Relaxed structures: Fm-3m CaTe(100) on Pm-3m BaSnO3(110)

6 cells of CaTe(100) on 5 of BaSnO3(110), with [01-3] along [1-1-2]; the film is strained by +2.5% and −3.4% in the plane and +0.4% along its normal. The learned potential PET-MAD placed the film on the substrate, for up to three pairs of terminations. DFT then relaxed up to 6 Å on each side of the interface, with the rest of the substrate held and the rest of the film rigid, and the same atoms of each slab alone.

The interface (35 Ba, 36 Ca, 105 O, 35 Sn and 36 Te atoms), relaxed in r2SCAN+rVV10:
247
Lattice="-8.2465 5.8312 0 -4.1233 -11.6624 0 0 0 51.2" pbc="T T F"
O -10.307 -7.192 6.603
O -6.184 -7.192 6.603
O -10.307 -1.361 6.603
O -6.184 -1.361 6.603
O -2.061 -1.361 6.603
Ba -8.245 -5.979 7.612
Ba -4.122 -5.979 7.612
Ba -8.245 -0.147 7.612
Ba -4.122 -0.147 7.612
Ba -8.245 5.684 7.612
O -4.122 -9.041 7.755
O -8.245 -3.21 7.755
O -4.122 -3.21 7.755
O -8.245 2.621 7.755
O -4.122 2.621 7.755
Sn -6.183 -8.688 7.853
Sn -10.307 -2.857 7.853
Sn -6.183 -2.857 7.853
Sn -2.06 -2.857 7.853
Sn -6.183 2.974 7.853
O -10.308 -4.527 9.051
O -6.185 -4.527 9.051
O -2.061 -4.527 9.051
O -6.185 1.304 9.051
O -2.061 1.304 9.051
O -6.188 -7.433 9.424
O -10.312 -1.601 9.424
O -6.188 -1.601 9.424
O -2.065 -1.601 9.424
O -6.188 4.23 9.424
O -4.124 -11.645 10.682
Ba -4.126 -8.774 10.733
Sn -10.309 -5.837 10.687
O -8.247 -5.814 10.682
Sn -6.185 -5.837 10.687
O -4.124 -5.814 10.682
Ba -8.249 -2.942 10.733
Ba -4.126 -2.942 10.733
Sn -10.309 -0.005 10.687
O -8.247 0.017 10.682
Sn -6.185 -0.005 10.687
O -4.124 0.017 10.682
Sn -2.062 -0.005 10.687
Ba -8.249 2.889 10.733
Ba -4.126 2.889 10.733
O -6.185 -7.289 12.156
O -10.308 -4.373 12.156
O -6.185 -4.373 12.156
O -2.062 -4.373 12.156
O -10.308 -1.458 12.156
O -6.185 -1.458 12.156
O -2.062 -1.458 12.156
O -6.185 1.458 12.156
O -2.062 1.458 12.156
O -6.185 4.373 12.156
Sn -6.185 -8.747 13.613
O -4.123 -8.747 13.613
Ba -8.246 -5.831 13.613
Ba -4.123 -5.831 13.613
Sn -10.308 -2.916 13.613
O -8.246 -2.916 13.613
Sn -6.185 -2.916 13.613
O -4.123 -2.916 13.613
Sn -2.062 -2.916 13.613
Ba -8.246 0 13.613
Ba -4.123 0 13.613
Ba 0 0 13.613
O -8.246 2.916 13.613
Sn -6.185 2.916 13.613
O -4.123 2.916 13.613
O -6.185 -7.289 15.071
O -10.308 -4.373 15.071
O -6.185 -4.373 15.071
O -2.062 -4.373 15.071
O -10.308 -1.458 15.071
O -6.185 -1.458 15.071
O -2.062 -1.458 15.071
O -6.185 1.458 15.071
O -2.062 1.458 15.071
O -6.185 4.373 15.071
Ba -4.123 -8.747 16.529
Sn -10.308 -5.831 16.529
O -8.246 -5.831 16.529
Sn -6.185 -5.831 16.529
O -4.123 -5.831 16.529
Sn -2.062 -5.831 16.529
Ba -8.246 -2.916 16.529
Ba -4.123 -2.916 16.529
O -8.246 0 16.529
Sn -6.185 0 16.529
O -4.123 0 16.529
Sn -2.062 0 16.529
O 0 0 16.529
Ba -8.246 2.916 16.529
Ba -4.123 2.916 16.529
O -6.185 -7.289 17.987
O -10.308 -4.373 17.987
O -6.185 -4.373 17.987
O -2.062 -4.373 17.987
O -10.308 -1.458 17.987
O -6.185 -1.458 17.987
O -2.062 -1.458 17.987
O -6.185 1.458 17.987
O -2.062 1.458 17.987
O -6.185 4.373 17.987
Sn -6.185 -8.747 19.445
O -4.123 -8.747 19.445
Ba -8.246 -5.831 19.445
Ba -4.123 -5.831 19.445
Sn -10.308 -2.916 19.445
O -8.246 -2.916 19.445
Sn -6.185 -2.916 19.445
O -4.123 -2.916 19.445
Sn -2.062 -2.916 19.445
Ba -8.246 0 19.445
Ba -4.123 0 19.445
Ba 0 0 19.445
O -8.246 2.916 19.445
Sn -6.185 2.916 19.445
O -4.123 2.916 19.445
O -6.185 -7.289 20.902
O -10.308 -4.373 20.902
O -6.185 -4.373 20.902
O -2.062 -4.373 20.902
O -10.308 -1.458 20.902
O -6.185 -1.458 20.902
O -2.062 -1.458 20.902
O -6.185 1.458 20.902
O -2.062 1.458 20.902
O -6.185 4.373 20.902
Ba -8.26 -8.734 22.305
O -8.251 -5.831 22.272
Ba -4.178 -2.962 22.331
O -4.111 -0.002 22.329
Sn -2.056 0.007 22.326
Ba -8.214 2.919 22.289
O -4.116 -11.62 22.418
Ba -4.088 -8.734 22.379
O -4.149 -5.856 22.364
Sn -2.084 -5.858 22.354
Sn -10.276 -5.803 22.401
Sn -6.213 -5.838 22.369
Ba -8.251 -2.947 22.389
O -8.23 0.034 22.38
Sn -6.166 -0.001 22.373
O -6.229 -4.359 23.743
O -10.333 -1.559 23.674
O -2.047 -1.469 23.703
O -6.074 4.281 23.7
O -6.356 -7.348 23.81
O -2.075 -4.488 23.896
O -6.119 -1.421 23.894
O -6.048 1.418 23.93
O -10.231 -4.468 24.005
O -2.183 1.389 23.964
O -8.234 2.764 25.01
O -4.098 -8.909 25.147
O -4.12 -3.029 25.111
Sn -2.05 -2.904 25.113
O -8.234 -2.791 25.126
Ba -8.205 -0.007 25.145
Ba -4.04 -0.145 25.207
Sn -6.179 -8.743 25.284
Sn -6.196 -2.991 25.302
Ba -0.019 -0.013 25.27
Sn -6.217 3.019 25.262
Ba -4.231 -5.827 25.413
Sn -10.282 -2.746 25.366
Ba -8.23 -5.872 25.527
O -4.247 2.561 25.832
O -10.199 -0.99 26.413
O -10.496 -7.099 26.502
O -6.355 -4.487 26.564
O -2.095 -1.623 26.555
O -5.96 -7.428 26.666
Te -6.002 -1.211 27.875
Te -10.163 -3.708 28.179
Te -1.777 0.785 28.439
Ca -4.721 1.861 28.399
Ca -9.421 -0.68 28.49
Te -7.959 2.138 28.536
Ca -5.07 -7.934 28.616
Ca -11.019 -6.636 28.619
Ca -2.645 -2.225 28.568
Ca -6.801 -4.207 28.656
Te -3.83 -5.08 28.844
Te -8.017 -7.008 29.018
Te -4.888 1.527 31.728
Ca -7.987 2.426 31.743
Te -4.843 -8.157 31.842
Te -11.152 -6.272 31.819
Ca -10.076 -3.387 31.84
Te -2.82 -2.286 31.795
Te -9.007 -0.503 31.763
Ca -1.804 0.628 31.757
Ca -7.986 -7.188 31.948
Ca -3.838 -5.227 31.876
Te -6.963 -4.217 31.862
Ca -5.91 -1.347 31.863
Ca -4.893 -8.176 34.999
Te -7.985 -7.204 34.999
Ca -11.078 -6.232 34.999
Te -3.862 -5.26 34.999
Ca -6.954 -4.288 34.999
Te -10.047 -3.316 34.999
Ca -2.831 -2.345 34.999
Te -5.924 -1.373 34.999
Ca -9.016 -0.401 34.999
Te -1.8 0.571 34.999
Ca -4.893 1.543 34.999
Te -7.985 2.515 34.999
Te -4.893 -8.176 38.191
Ca -7.985 -7.204 38.191
Te -11.078 -6.232 38.191
Ca -3.862 -5.26 38.191
Te -6.954 -4.288 38.191
Ca -10.047 -3.316 38.191
Te -2.831 -2.345 38.191
Ca -5.924 -1.373 38.191
Te -9.016 -0.401 38.191
Ca -1.8 0.571 38.191
Te -4.893 1.543 38.191
Ca -7.985 2.515 38.191
Te -7.981 -7.202 41.347
Te -3.857 -5.258 41.347
Te -10.042 -3.315 41.347
Te -5.919 -1.371 41.347
Te -1.796 0.573 41.347
Te -7.981 2.517 41.347
Ca -4.883 -8.176 41.403
Ca -11.068 -6.232 41.403
Ca -6.944 -4.288 41.403
Ca -2.821 -2.345 41.403
Ca -9.006 -0.401 41.403
Ca -4.883 1.543 41.403
Ca -7.974 -7.204 44.443
Ca -3.851 -5.26 44.443
Ca -10.036 -3.317 44.443
Ca -5.913 -1.373 44.443
Ca -1.79 0.571 44.443
Ca -7.974 2.515 44.443
Te -4.883 -8.176 44.616
Te -11.068 -6.232 44.616
Te -6.944 -4.288 44.616
Te -2.821 -2.345 44.616
Te -9.006 -0.401 44.616
Te -4.883 1.543 44.616

The strained slab of Fm-3m CaTe(100) alone (36 Ca and 36 Te atoms), relaxed in r2SCAN+rVV10:
72
Lattice="-8.2465 5.8312 0 -4.1233 -11.6624 0 0 0 30.24" pbc="T T F"
Te -7.982 -7.205 7.101
Te -3.857 -5.261 7.1
Te -10.043 -3.316 7.1
Te -5.919 -1.374 7.101
Te -1.796 0.571 7.1
Te -7.981 2.515 7.1
Ca -4.888 -8.177 7.276
Ca -11.071 -6.233 7.275
Ca -6.95 -4.289 7.275
Ca -2.823 -2.347 7.275
Ca -9.011 -0.402 7.275
Ca -4.886 1.541 7.275
Ca -7.981 -7.207 10.31
Ca -3.859 -5.263 10.31
Ca -10.043 -3.32 10.311
Ca -5.919 -1.376 10.309
Ca -1.796 0.568 10.31
Ca -7.981 2.511 10.31
Te -4.89 -8.178 10.367
Te -11.075 -6.235 10.368
Te -6.952 -4.29 10.367
Te -2.828 -2.347 10.368
Te -9.014 -0.404 10.367
Te -4.89 1.541 10.367
Ca -4.894 -8.177 13.523
Te -7.987 -7.205 13.523
Ca -11.079 -6.233 13.523
Te -3.864 -5.261 13.523
Ca -6.956 -4.29 13.523
Te -10.049 -3.318 13.523
Ca -2.833 -2.346 13.523
Te -5.925 -1.374 13.523
Ca -9.018 -0.402 13.523
Te -1.802 0.57 13.523
Ca -4.894 1.542 13.523
Te -7.987 2.513 13.523
Te -4.894 -8.177 16.716
Ca -7.987 -7.205 16.716
Te -11.079 -6.233 16.716
Ca -3.864 -5.261 16.716
Te -6.956 -4.29 16.716
Ca -10.049 -3.318 16.716
Te -2.833 -2.346 16.716
Ca -5.925 -1.374 16.716
Te -9.018 -0.402 16.716
Ca -1.802 0.57 16.716
Te -4.894 1.542 16.716
Ca -7.987 2.513 16.716
Ca -4.885 -8.177 19.927
Te -7.982 -7.203 19.871
Ca -11.069 -6.233 19.927
Te -3.859 -5.26 19.871
Ca -6.946 -4.29 19.927
Te -10.044 -3.316 19.871
Ca -2.823 -2.346 19.927
Te -5.921 -1.372 19.871
Ca -9.008 -0.402 19.927
Te -1.797 0.572 19.871
Ca -4.885 1.542 19.927
Te -7.982 2.515 19.871
Ca -7.976 -7.205 22.967
Ca -3.853 -5.262 22.967
Ca -10.038 -3.318 22.967
Ca -5.915 -1.374 22.967
Ca -1.791 0.57 22.967
Ca -7.976 2.513 22.967
Te -4.884 -8.177 23.14
Te -11.069 -6.233 23.14
Te -6.946 -4.29 23.14
Te -2.823 -2.346 23.14
Te -9.008 -0.402 23.14
Te -4.884 1.542 23.14
